Relaxed surfaces of Ba2CaO3 (P-3m1)

Miller indices refer to the conventional cell with roughly a = 3.7 Å, c = 9.2 Å. A slab's termination, or an adsorbate's site, needn't be the most stable one. Unless it was free, the lattice is the bulk crystal's, which may come from another functional.

A (10-12) slab (10 Ba, 5 Ca and 15 O atoms), relaxed in r2SCAN:
30
Lattice="3.7277 0 0 0 11.3062 0 0 0 26.667" pbc="T T F"
Ba 1.864 1.872 7.85
O 0 3.866 8.043
Ba 1.864 5.868 7.97
O 0 11.114 8.131
O 0 7.757 8.339
Ca 1.864 9.397 8.354
O 1.864 1.985 10.471
Ba 0 3.953 10.649
Ba 0 0.058 10.654
O 1.864 5.917 10.698
Ca 0 7.564 10.708
O 1.864 9.281 10.654
O 0 7.437 13.211
O 0 0.122 13.334
Ca 1.864 5.776 13.334
Ba 1.864 9.413 13.271
Ba 1.864 2.138 13.396
O 0 4.114 13.456
Ba 0 0.187 16.013
O 1.864 2.27 16.013
Ca 0 3.987 15.959
O 1.864 5.634 15.969
Ba 0 7.598 16.018
O 1.864 9.566 16.196
Ca 1.864 2.154 18.313
O 0 3.794 18.328
O 0 0.437 18.536
O 0 7.685 18.624
Ba 1.864 5.683 18.697
Ba 1.864 9.679 18.817

A (10-11) slab (20 Ba, 10 Ca and 30 O atoms), relaxed in r2SCAN with the first 26 atoms held:
60
Lattice="7.4554 0 0 1.8639 9.8268 0 0 0 31.0455" pbc="T T F"
O 1.864 8.239 12.358
O 5.592 8.239 12.358
Ca 3.728 6.645 12.943
Ca 7.455 6.645 12.943
O 1.864 5.051 13.527
O 5.592 5.051 13.527
Ba 3.728 3.129 13.998
Ba 7.455 3.129 13.998
O 1.864 1.201 14.467
O 5.592 1.201 14.467
Ba 1.864 9.101 14.936
Ba 5.592 9.101 14.936
O 3.728 7.179 15.407
O 7.455 7.179 15.407
Ca 1.864 5.585 15.992
Ca 5.592 5.585 15.992
O 3.728 3.99 16.577
O 7.455 3.99 16.577
Ba 1.864 2.068 17.047
Ba 5.592 2.068 17.047
O 3.728 0.141 17.516
O 7.455 0.141 17.516
Ba 3.728 8.04 17.985
Ba 7.455 8.04 17.985
O 1.864 6.118 18.456
O 5.592 6.118 18.456
Ba 7.445 4.8 7.701
O 1.604 3.16 8.341
O 5.802 3.175 8.345
Ba 3.745 1.588 8.603
Ba 7.44 1.181 8.714
O 3.657 9.215 9.519
O 7.278 9.372 9.465
O 7.473 6.045 10.082
Ca 5.535 7.8 10.091
Ca 1.973 7.662 10.16
O 3.716 6.187 10.653
Ba 1.89 4.182 10.767
Ba 5.547 4.234 10.768
O 3.728 2.284 11.148
O 7.465 2.259 11.345
Ba 5.593 0.441 11.843
Ba 1.893 0.454 11.863
Ca 7.452 4.559 18.947
Ca 3.731 4.542 18.951
O 1.856 2.936 19.489
O 5.591 2.884 19.608
Ba 3.772 0.875 20.211
Ba 7.41 0.902 20.197
O 7.469 8.722 20.461
Ba 5.602 6.933 21.142
Ba 1.851 6.988 21.139
O 3.75 5.146 21.232
O 7.434 5.169 21.279
O 3.711 9.064 21.258
Ca 1.864 3.65 21.631
Ca 5.581 3.484 21.789
O 3.516 2.182 22.391
O 7.66 2.186 22.393
Ba 1.853 0.742 23.375

A (10-13) slab (20 Ba, 10 Ca and 30 O atoms), relaxed in r2SCAN with the first 24 atoms held:
60
Lattice="7.4554 0 0 1.8639 13.4142 0 0 0 26.9684" pbc="T T F"
Ba 1.864 7.703 11.45
Ba 5.592 7.703 11.45
O 3.728 9.633 11.909
O 7.455 9.633 11.909
Ba 1.864 11.563 12.367
Ba 5.592 11.563 12.367
O 1.864 0.074 12.822
O 5.592 0.074 12.822
Ca 3.728 1.76 13.026
Ca 7.455 1.76 13.026
O 1.864 3.446 13.23
O 5.592 3.446 13.23
Ba 3.728 5.372 13.684
Ba 7.455 5.372 13.684
O 1.864 7.302 14.143
O 5.592 7.302 14.143
Ba 3.728 9.232 14.601
Ba 7.455 9.232 14.601
O 1.864 11.158 15.056
O 5.592 11.158 15.056
Ca 3.728 12.844 15.259
Ca 7.455 12.844 15.259
O 3.728 1.115 15.463
O 7.455 1.115 15.463
Ba 7.373 3.276 7.948
O 1.644 4.766 8.578
O 5.724 4.864 8.59
Ca 3.576 5.992 8.78
Ca 7.448 6.454 8.885
O 2.07 7.978 8.955
O 5.876 8.28 9.011
Ba 3.813 10.003 9.157
Ba 7.549 10.174 9.163
O 5.657 11.961 9.73
O 1.947 12.035 9.765
Ba 1.928 0.458 10.086
Ba 5.568 0.496 10.146
O 7.456 2.375 10.379
O 3.746 2.277 10.738
Ca 5.505 4.018 10.84
Ca 1.878 3.973 10.851
O 3.688 5.608 11.059
O 7.446 5.775 11.087
Ba 1.839 3.024 16.02
Ba 5.612 3.014 16.013
O 7.48 5.107 16.276
O 3.717 4.935 16.879
Ba 1.833 6.9 16.884
Ba 5.631 6.862 16.895
O 3.791 8.862 17.109
O 7.416 8.863 17.131
Ca 5.583 10.523 17.249
Ca 1.863 10.663 17.269
O 3.663 12.146 17.534
O 7.529 12.153 17.533
Ba 3.729 0.313 18.24
Ba 7.455 0.685 18.293
O 2.081 2.261 18.508
O 5.374 2.267 18.5
Ba 3.722 3.862 19.176
